Relaxed structures from a DFT study of RuCp2 adsorbed on Si(111), with one Cl on each top Si atom

They can include metastable forms and reference structures, such as a clean host or a free molecule. Learned potentials proposed many of the starting structures, and made any amorphous part.

A slab (C10Cl9H19RuSi54), relaxed in r2SCAN+rVV10 with the first 27 atoms held:
93
Lattice="11.531 0 0 -5.7655 9.9862 0 0 0 32" pbc="T T F"
H 1.921 1.11 5
H 5.765 1.11 5
H 9.609 1.11 5
H 0 4.439 5
H 3.843 4.439 5
H 7.687 4.439 5
H -1.922 7.767 5
H 1.921 7.767 5
H 5.765 7.767 5
Si 1.922 1.11 6.495
Si 5.766 1.11 6.495
Si 9.609 1.11 6.495
Si 0 4.438 6.495
Si 3.844 4.438 6.495
Si 7.687 4.438 6.495
Si -1.922 7.767 6.495
Si 1.922 7.767 6.495
Si 5.766 7.767 6.495
Si 0 0 7.28
Si 3.844 0 7.28
Si 7.687 0 7.28
Si -1.922 3.329 7.28
Si 1.922 3.329 7.28
Si 5.766 3.329 7.28
Si -3.844 6.657 7.28
Si 0 6.657 7.28
Si 3.844 6.657 7.28
Si 0 -0.001 9.628
Si 3.843 -0.001 9.628
Si 7.687 0 9.629
Si -1.921 3.329 9.628
Si 1.922 3.329 9.628
Si 5.765 3.329 9.628
Si -3.844 6.657 9.629
Si 0 6.658 9.629
Si 3.844 6.658 9.629
Si 0.001 2.218 10.414
Si 3.844 2.218 10.413
Si 7.688 2.22 10.413
Si -1.921 5.548 10.416
Si 1.922 5.548 10.415
Si 5.766 5.548 10.416
Si -3.843 8.876 10.416
Si 0 8.877 10.416
Si 3.844 8.877 10.416
Si 0.002 2.218 12.769
Si 3.843 2.218 12.768
Si 7.688 2.221 12.767
Si -1.922 5.549 12.772
Si 1.922 5.55 12.77
Si 5.766 5.549 12.772
Si -3.844 8.875 12.771
Si 0.001 8.876 12.771
Si 3.843 8.875 12.771
Si 1.923 1.107 13.542
Si 5.767 1.111 13.536
Si 9.609 1.11 13.536
Si 0.002 4.437 13.537
Si 3.844 4.437 13.537
Si 7.688 4.439 13.543
Si -1.921 7.768 13.543
Si 1.922 7.767 13.544
Si 5.765 7.767 13.544
Cl 1.924 1.101 15.604
Cl 5.772 1.128 15.6
Cl 9.606 1.126 15.6
Cl 0.008 4.423 15.601
Cl 3.84 4.423 15.601
Cl 7.69 4.444 15.605
Cl -1.914 7.767 15.605
Cl 1.92 7.765 15.607
Cl 5.757 7.766 15.606
H 0.073 9.11 17.624
H 3.747 9.087 17.637
H 0.059 6.418 17.693
H 3.735 6.394 17.714
C 0.082 8.5 18.514
C 3.724 8.48 18.529
C 0.074 7.072 18.551
C 3.718 7.051 18.57
Ru 1.895 7.802 19.506
C 0.083 6.665 19.92
C 3.693 6.65 19.941
C 0.095 8.976 19.861
C 3.703 8.961 19.873
H 5.864 0.025 20.167
H 9.472 0.011 20.177
H 0.076 5.648 20.28
H 3.687 5.634 20.304
C 0.096 7.842 20.73
C 3.684 7.83 20.746
H 0.102 7.869 21.808
H 3.669 7.858 21.825

A slab (C10Cl9H19RuSi54), relaxed in r2SCAN+rVV10 with the first 27 atoms held:
93
Lattice="11.531 0 0 -5.7655 9.9862 0 0 0 32" pbc="T T F"
H 1.921 1.11 5
H 5.765 1.11 5
H 9.609 1.11 5
H 0 4.439 5
H 3.843 4.439 5
H 7.687 4.439 5
H -1.922 7.767 5
H 1.921 7.767 5
H 5.765 7.767 5
Si 1.922 1.11 6.495
Si 5.766 1.11 6.495
Si 9.609 1.11 6.495
Si 0 4.438 6.495
Si 3.844 4.438 6.495
Si 7.687 4.438 6.495
Si -1.922 7.767 6.495
Si 1.922 7.767 6.495
Si 5.766 7.767 6.495
Si 0 0 7.28
Si 3.844 0 7.28
Si 7.687 0 7.28
Si -1.922 3.329 7.28
Si 1.922 3.329 7.28
Si 5.766 3.329 7.28
Si -3.844 6.657 7.28
Si 0 6.657 7.28
Si 3.844 6.657 7.28
Si 0 0 9.628
Si 3.845 0 9.628
Si 7.688 -0.001 9.628
Si -1.921 3.329 9.629
Si 1.922 3.328 9.629
Si 5.766 3.329 9.629
Si -3.843 6.657 9.629
Si 0.001 6.656 9.628
Si 3.844 6.656 9.628
Si 0.001 2.218 10.416
Si 3.845 2.218 10.416
Si 7.688 2.218 10.415
Si -1.921 5.548 10.416
Si 1.923 5.546 10.416
Si 5.767 5.548 10.416
Si -3.842 8.877 10.413
Si 0.002 8.875 10.413
Si 3.844 8.874 10.413
Si 0.001 2.219 12.771
Si 3.845 2.219 12.772
Si 7.688 2.22 12.769
Si -1.921 5.546 12.771
Si 1.923 5.545 12.771
Si 5.767 5.546 12.771
Si -3.842 8.878 12.768
Si 0.002 8.874 12.768
Si 3.843 8.874 12.768
Si 1.924 1.109 13.543
Si 5.768 1.107 13.536
Si 9.61 1.106 13.536
Si 0.002 4.437 13.543
Si 3.846 4.438 13.543
Si 7.689 4.437 13.543
Si -1.921 7.766 13.536
Si 1.924 7.763 13.542
Si 5.768 7.766 13.536
Cl 1.925 1.115 15.605
Cl 5.773 1.09 15.601
Cl 9.606 1.089 15.6
Cl -0.004 4.436 15.605
Cl 3.854 4.436 15.605
Cl 7.691 4.434 15.606
Cl -1.924 7.781 15.601
Cl 1.924 7.757 15.604
Cl 5.772 7.782 15.6
H -1.99 5.759 17.648
H 5.864 5.768 17.648
H 5.852 3.075 17.682
H 9.531 3.066 17.674
C -2.013 3.707 18.542
C 5.873 3.718 18.548
C -2.008 5.136 18.528
C 5.879 5.147 18.53
Ru 7.699 4.438 19.502
C 5.89 3.294 19.912
C 9.5 3.279 19.905
C -2.023 5.591 19.881
C 5.9 5.606 19.882
H 9.496 2.256 20.248
H -2.019 6.62 20.204
H 5.905 6.636 20.201
H 5.887 2.273 20.259
C -2.037 4.443 20.733
C 5.907 4.461 20.736
H -2.047 4.454 21.811
H 5.919 4.475 21.815
